Relaxed crystal structures

Ba3NF3 (Pm-3m), relaxed in r2SCAN:
{"group": "Pm-3m", "cell": {"a": 5.52}, "sites": [["Ba", "3c", 0, 0.5, 0.5], ["N", "1b", 0.5, 0.5, 0.5], ["F", "3d", 0.5, 0, 0]]}

Th2(CN2)N2 (P-3m1), relaxed in r2SCAN:
{"group": "P-3m1", "cell": {"a": 3.971, "c": 8.409}, "sites": [["Th", "2d", "1/3", "2/3", 0.3248], ["C", "1a", 0, 0, 0], ["N", "2c", 0, 0, 0.1461], ["N", "2d", "1/3", "2/3", 0.6056]]}
